Relaxed structures from a DFT study of the aqueous cleavage of the Si-O bond of Si(OSiH3)2(OH)-OSiH3 (a cluster model of SiO2) by water (helped by H3PO4); 3 further explicit waters

They can include metastable forms and fragments. Learned potentials proposed many of the starting structures.

The reactants' complex (21 H, 12 O, 1 P and 4 Si atoms, singlet), relaxed in B3LYP-D4 in a continuum of water:
38
pbc="F F F"
O 0.011 1.459 1.503
Si 0.047 -0.08 1.983
O 0.062 -0.153 3.594
Si 0.827 0.015 5.046
O 1.365 -0.82 1.343
Si 1.924 -2.386 1.183
O -1.262 -0.922 1.466
Si -2.592 -1.656 2.154
O -2.533 0.223 -3.033
O 1.327 -0.43 -2.112
P 1.736 1.031 -1.639
O 0.504 1.713 -1.055
O 2.439 1.733 -2.754
O 2.797 0.82 -0.459
O 0.618 2.595 -4.601
O -1.04 -1.335 -1.333
O -1.207 2.403 -2.787
H 0.169 1.635 0.529
H 0.004 -0.666 6.069
H 2.17 -0.608 4.97
H 0.958 1.454 5.37
H 0.972 -3.167 0.363
H 3.24 -2.299 0.517
H 2.053 -2.992 2.528
H -3.38 -2.221 1.038
H -2.145 -2.728 3.071
H -3.385 -0.65 2.896
H -1.778 1.56 -2.933
H -1.182 -1.197 -0.373
H 0.447 -0.77 -1.772
H -0.553 2.158 -2.02
H -2.08 -0.382 -2.395
H 0.816 3.504 -4.875
H 1.364 2.326 -4.002
H 2.424 0.313 0.297
H -1.106 -2.293 -1.467
H -0.583 2.519 -3.591
H -3.449 0.294 -2.721

The products' complex (21 H, 12 O, 1 P and 4 Si atoms, singlet), relaxed in B3LYP-D4 in a continuum of water:
38
pbc="F F F"
O 0.183 -2.412 -0.741
Si 1.294 -1.208 -0.815
O 2.751 -1.749 -1.258
Si 4.29 -2.232 -0.918
O 0.81 -0.136 -1.958
Si 1.502 0.771 -3.173
O -0.851 2.484 0.51
Si 0.49 3.426 0.238
O -1.862 0.717 -1.401
O -0.819 0.211 1.858
P -2.134 -0.518 1.89
O -3.238 0.299 2.642
O -2.116 -1.859 2.68
O -2.639 -0.872 0.451
O 1.402 -0.559 0.659
O -0.587 -3.623 1.625
O -3.291 2.771 1.842
H -0.139 -2.835 -1.552
H 4.306 -3.697 -0.7
H 5.144 -1.885 -2.076
H 4.776 -1.538 0.299
H 2.829 1.263 -2.738
H 1.647 -0.069 -4.384
H 0.588 1.901 -3.438
H 1.119 3.825 1.521
H 0.015 4.62 -0.494
H 1.487 2.693 -0.58
H -1.589 1.493 -0.864
H -1.012 0.354 -1.723
H -0.31 -3.252 0.754
H -3.288 1.282 2.369
H 0.567 -0.29 1.131
H -2.334 -0.245 -0.308
H -2.445 2.853 1.344
H -1.053 -4.448 1.419
H -1.52 -2.592 2.272
H -3.222 3.411 2.568
H -0.752 1.647 1.05

An intermediate (21 H, 12 O, 1 P and 4 Si atoms, singlet), relaxed in B3LYP-D4 in a continuum of water:
38
pbc="F F F"
O -0.23 -0.965 1.388
Si -1.449 -0.518 0.333
O -1.085 -0.525 -1.288
Si -1.373 0.481 -2.576
O -2.252 -2.012 0.371
Si -2.745 -3.117 -0.734
O -2.697 0.404 0.874
Si -4.256 0.064 1.305
O 1.124 -2.215 -1.84
O 3.212 -1.023 -0.921
P 2.938 0.13 0.099
O 2.351 -0.487 1.425
O 4.375 0.598 0.456
O 2.031 1.197 -0.441
O 2.325 3.748 0.605
O 4.543 2.759 1.794
O -0.478 1.27 0.314
H -0.332 -1.879 1.699
H -1.609 -0.381 -3.756
H -0.198 1.346 -2.821
H -2.568 1.312 -2.303
H -1.588 -3.851 -1.309
H -3.633 -4.084 -0.046
H -3.496 -2.476 -1.844
H -4.296 -0.81 2.501
H -4.984 -0.586 0.19
H -4.899 1.36 1.621
H 0.96 -3.067 -1.407
H 0.331 -1.673 -1.645
H 2.38 -1.502 -1.279
H 1.355 -0.64 1.421
H 4.452 1.456 1.031
H 2.136 2.868 0.203
H 1.562 3.934 1.174
H 4.415 2.619 2.745
H 3.726 3.231 1.479
H -0.537 1.779 1.138
H 0.489 1.256 0.044

An intermediate (21 H, 12 O, 1 P and 4 Si atoms, singlet), relaxed in B3LYP-D4 in a continuum of water:
38
pbc="F F F"
O -0.822 -0.837 -1.318
Si -0.618 0.63 -0.474
O -1.47 2.022 -0.843
Si -2.687 2.85 -0.109
O -1.779 0.121 0.709
Si -3.057 -0.887 0.777
O 0.592 1.131 -1.725
Si 0.696 2.625 -2.424
O 0.326 -2.884 -0.149
O 4.746 -0.998 -1.206
P 3.201 -0.961 -0.873
O 2.808 -2.335 -0.441
O 2.461 -0.482 -2.16
O 3.028 0.143 0.218
O 0.094 -0.244 3.208
O 0.613 0.703 0.678
O -0.053 -2.845 2.359
H -0.403 -0.847 -2.193
H -2.341 3.188 1.293
H -3.96 2.089 -0.125
H -2.874 4.105 -0.877
H -3.935 -0.767 -0.418
H -2.642 -2.31 0.892
H -3.859 -0.544 1.979
H -0.417 2.901 -3.363
H 1.96 2.611 -3.208
H 0.789 3.716 -1.425
H 0.137 -2.853 0.872
H -0.175 -2.122 -0.591
H 5.122 -0.166 -1.544
H 1.326 -2.686 -0.274
H 1.684 0.205 -2.009
H -0.722 0.102 3.604
H 0.788 -0.074 3.866
H 0.366 0.396 1.582
H 2.043 0.409 0.424
H -0.933 -3.187 2.584
H -0.032 -1.919 2.708

An intermediate (21 H, 12 O, 1 P and 4 Si atoms, singlet), relaxed in B3LYP-D4 in a continuum of water:
38
pbc="F F F"
O -0.84 -0.769 -1.294
Si -0.699 0.612 -0.352
O -1.436 2.014 -0.82
Si -2.717 2.906 -0.284
O -1.853 0.123 0.784
Si -3.112 -0.911 0.919
O 0.651 1.21 -1.734
Si 0.643 2.722 -2.466
O 0.341 -2.909 -0.223
O 4.803 -1.144 -1.078
P 3.217 -1.048 -0.918
O 2.765 -2.464 -0.655
O 2.59 -0.356 -2.103
O 3.046 -0.139 0.375
O 0.158 -0.258 3.213
O 0.583 0.699 0.702
O 0.04 -2.854 2.31
H -0.433 -0.731 -2.173
H -2.511 3.324 1.123
H -3.979 2.135 -0.39
H -2.794 4.102 -1.153
H -4.025 -0.812 -0.249
H -2.649 -2.317 1.031
H -3.866 -0.559 2.147
H -0.52 2.871 -3.363
H 1.889 2.759 -3.268
H 0.68 3.8 -1.456
H 0.197 -2.87 0.799
H -0.162 -2.143 -0.631
H 5.233 -0.304 -1.313
H 1.362 -2.731 -0.407
H 1.462 0.588 -1.898
H -0.652 0.054 3.647
H 0.871 -0.086 3.848
H 0.373 0.402 1.621
H 2.113 0.22 0.494
H -0.832 -3.204 2.549
H 0.059 -1.933 2.667
